Relaxed surfaces of ThPtSi (P-6m2)

Miller indices refer to the conventional cell with roughly a = 4.2 Å, c = 4.2 Å. A slab's termination, or an adsorbate's site, needn't be the most stable one. Unless it was free, the lattice is the bulk crystal's, which may come from another functional.

A (10-11) slab (6 Pt, 6 Si and 6 Th atoms), relaxed in r2SCAN with the first 6 atoms held:
18
Lattice="4.2636 0 0 2.1318 5.4847 0 0 0 30.1817" pbc="T T F"
Pt 4.264 1.184 13.271
Th 2.132 3.512 13.726
Si 2.132 0.355 14.181
Pt 4.264 4.183 16.001
Th 4.264 1.026 16.456
Si 2.132 3.354 16.911
Pt 2.132 0.703 8.202
Th 4.264 2.874 8.404
Si 2.132 5.128 8.37
Pt 2.132 3.702 10.486
Th 2.132 0.501 11.033
Si 4.264 2.846 11.463
Pt 2.132 1.821 18.819
Th 4.264 4.134 19.109
Si 4.264 0.894 19.596
Pt 2.132 4.92 21.581
Th 2.132 1.724 21.793
Si 4.264 4.005 22.189

A (11-22) slab (20 Pt, 20 Si and 20 Th atoms), relaxed in r2SCAN:
60
Lattice="5.8844 0 0 0 14.7695 0 0 0 30.3127" pbc="T T F"
Si 3.135 13.431 7.885
Th 5.858 14.642 7.989
Pt 2.84 1.044 8.091
Si 1.192 2.542 8.986
Pt 1.357 12.373 9.16
Th 4.138 3.572 9.41
Th 4.312 11.099 9.373
Si 1.434 9.981 9.473
Pt 1.342 4.803 9.743
Pt 5.656 1.252 10.612
Si 5.541 6.307 10.589
Pt 5.62 8.691 10.622
Th 2.641 7.488 10.784
Si 5.779 13.532 10.841
Th 2.736 14.749 10.827
Pt 4.099 4.937 12.079
Pt 4.133 12.305 12.154
Si 4.192 2.448 12.264
Th 1.174 3.702 12.307
Si 4.215 9.858 12.285
Th 1.212 11.121 12.308
Pt 2.585 8.601 13.616
Th 5.597 0.004 13.695
Pt 2.604 1.23 13.659
Si 2.663 6.161 13.714
Th 5.541 7.398 13.676
Si 2.685 13.529 13.736
Si 1.104 2.455 15.156
Th 4.046 3.727 15.156
Pt 1.104 4.937 15.156
Si 1.104 9.803 15.156
Th 4.046 11.038 15.156
Pt 1.104 12.291 15.156
Th 2.495 0.004 16.617
Si 5.429 6.161 16.598
Th 2.551 7.398 16.636
Si 5.406 13.529 16.576
Pt 5.488 1.23 16.653
Pt 5.506 8.601 16.697
Si 3.9 2.448 18.049
Th 1.033 3.702 18.006
Si 3.877 9.858 18.027
Th 0.995 11.121 18.005
Pt 3.993 4.937 18.234
Pt 3.959 12.305 18.159
Th 5.451 7.488 19.529
Si 2.312 13.532 19.472
Th 5.355 14.749 19.485
Pt 2.436 1.252 19.701
Si 2.551 6.307 19.723
Pt 2.471 8.691 19.69
Pt 0.866 4.803 20.57
Si 0.773 9.981 20.84
Th 3.953 3.572 20.903
Th 3.78 11.099 20.94
Pt 0.851 12.373 21.152
Si 1.015 2.542 21.327
Pt 5.252 1.044 22.222
Th 2.233 14.642 22.324
Si 4.957 13.431 22.428

A (10-12) slab (9 Pt, 9 Si and 9 Th atoms), relaxed in r2SCAN with the first 11 atoms held:
27
Lattice="4.2636 0 0 0 8.4251 0 0 0 31.0243" pbc="T T F"
Th 0 3.905 12.55
Pt 0 7.038 13.142
Si 2.132 5.959 13.735
Th 2.132 0.668 14.327
Pt 2.132 3.802 14.92
Si 0 2.723 15.512
Th 0 5.857 16.105
Pt 0 0.565 16.697
Si 2.132 7.912 17.29
Th 2.132 2.62 17.882
Pt 2.132 5.754 18.474
Pt 2.132 8.211 8.228
Si 0 7.192 8.377
Th 0 1.852 9.131
Pt 0 5.062 9.487
Si 2.132 4.022 10.158
Th 2.132 7.029 10.82
Pt 2.132 1.81 11.254
Si 0 0.787 12.016
Si 0 4.609 19.005
Th 0 7.85 19.56
Pt 0 2.646 20.554
Si 2.132 1.47 20.739
Th 2.132 4.782 21.344
Pt 2.132 7.888 22.21
Si 0 6.616 22.405
Th 0 1.188 23.014
